Relaxed structures: ScTi2Sb

Films of ScTi2Sb were cut with (001), (010) or (110) faces. Each has the bulk's composition, and bare surfaces. Indices refer to the conventional cell of the ordered crystal (Cmcm). The in-plane lattice was held at the bulk's, and all atoms relaxed.

ScTi2Sb (Cmcm), relaxed in PBEsol (VASP):
{"group": "Cmcm", "cell": {"a": 3.981, "b": 19.626, "c": 3.995}, "sites": [["Sb", "4c", 0, 0.3412, 0.75], ["Sc", "4c", 0, 0.1928, 0.75], ["Ti", "4c", 0, 0.0509, 0.25], ["Ti", "4c", 0, 0.4497, 0.25]]}

The (001) surface of ScTi2Sb (Cmcm), 8.0 Å film, relaxed in r2SCAN (VASP):
16
Lattice="10.0913 -0.0153 0 -0.8029 3.9601 0 0 0 18.9914" pbc="T T F"
Sb 6.603 1.339 6.262
Sc 3.536 0.717 6.499
Ti 8.2 3.724 6.597
Ti 0.615 2.186 6.672
Sc 5.648 3.207 8.33
Ti 1.046 0.212 8.528
Ti 8.677 1.759 8.461
Sb 2.742 2.617 8.548
Sb 6.546 1.327 10.443
Ti 0.612 2.185 10.531
Ti 8.242 3.733 10.464
Sc 3.641 0.738 10.662
Ti 8.674 1.759 12.319
Ti 1.088 0.221 12.394
Sc 5.752 3.228 12.492
Sb 2.685 2.606 12.729

The (001) surface of ScTi2Sb (Cmcm), 8.0 Å film, relaxed in PBEsol (VASP):
16
Lattice="10.0127 -0.0008 0 -0.7911 3.9016 0 0 0 18.9914" pbc="T T F"
Sb 6.58 1.334 6.275
Sc 3.56 0.722 6.571
Ti 8.174 3.688 6.616
Ti 0.627 2.158 6.705
Sc 5.592 3.165 8.33
Ti 1.046 0.212 8.544
Ti 8.609 1.746 8.454
Sb 2.722 2.583 8.586
Sb 6.5 1.318 10.406
Ti 8.175 3.689 10.448
Ti 0.612 2.155 10.537
Sc 3.629 0.736 10.661
Ti 8.594 1.743 12.287
Ti 1.048 0.212 12.375
Sc 5.662 3.179 12.42
Sb 2.641 2.567 12.716

The (010) surface of ScTi2Sb (Cmcm), 9.8 Å film, relaxed in r2SCAN (VASP):
8
Lattice="4.0475 0 0 0 4.0407 0 0 0 20.569" pbc="T T F"
Sc 3.036 2.02 6.772
Sb 1.012 0 7.06
Ti 1.012 2.02 9.248
Ti 3.036 0 9.284
Ti 1.012 0 11.285
Ti 3.036 2.02 11.32
Sb 3.036 0 13.509
Sc 1.012 2.02 13.797

The (010) surface of ScTi2Sb (Cmcm), 9.8 Å film, relaxed in PBEsol (VASP):
8
Lattice="3.9948 0 0 0 3.981 0 0 0 20.569" pbc="T T F"
Sc 2.996 1.99 6.804
Sb 0.999 0 7.103
Ti 2.996 0 9.285
Ti 0.999 1.99 9.259
Ti 0.999 0 11.284
Ti 2.996 1.99 11.31
Sb 2.996 0 13.466
Sc 0.999 1.99 13.765

The (110) surface of ScTi2Sb (Cmcm), 7.8 Å film, relaxed in r2SCAN (VASP):
16
Lattice="4.0475 0 0 0 10.0913 0 0 0 20.4088" pbc="T T F"
Ti 1.012 0.785 6.741
Sb 3.036 2.725 6.794
Sc 3.036 5.676 7.487
Ti 1.012 8.324 8.041
Ti 3.036 0.13 8.458
Sc 1.012 2.894 8.96
Sb 1.012 5.812 9.548
Ti 3.036 7.891 10.087
Ti 1.012 9.901 10.322
Sb 3.036 1.889 10.861
Sc 3.036 4.806 11.449
Ti 1.012 7.57 11.95
Ti 3.036 9.468 12.368
Sc 1.012 2.025 12.922
Sb 1.012 4.976 13.615
Ti 3.036 6.916 13.668

The (110) surface of ScTi2Sb (Cmcm), 7.8 Å film, relaxed in PBEsol (VASP):
16
Lattice="3.9948 0 0 0 10.0127 0 0 0 20.4088" pbc="T T F"
Ti 0.999 0.745 6.789
Sb 2.996 2.683 6.83
Sc 2.996 5.589 7.543
Ti 0.999 8.236 8.08
Ti 2.996 0.112 8.477
Sc 0.999 2.889 8.963
Sb 0.999 5.765 9.58
Ti 2.996 7.815 10.096
Ti 0.999 9.838 10.312
Sb 2.996 1.876 10.829
Sc 2.996 4.751 11.445
Ti 0.999 7.528 11.932
Ti 2.996 9.417 12.329
Sc 0.999 2.051 12.865
Sb 0.999 4.957 13.578
Ti 2.996 6.895 13.62
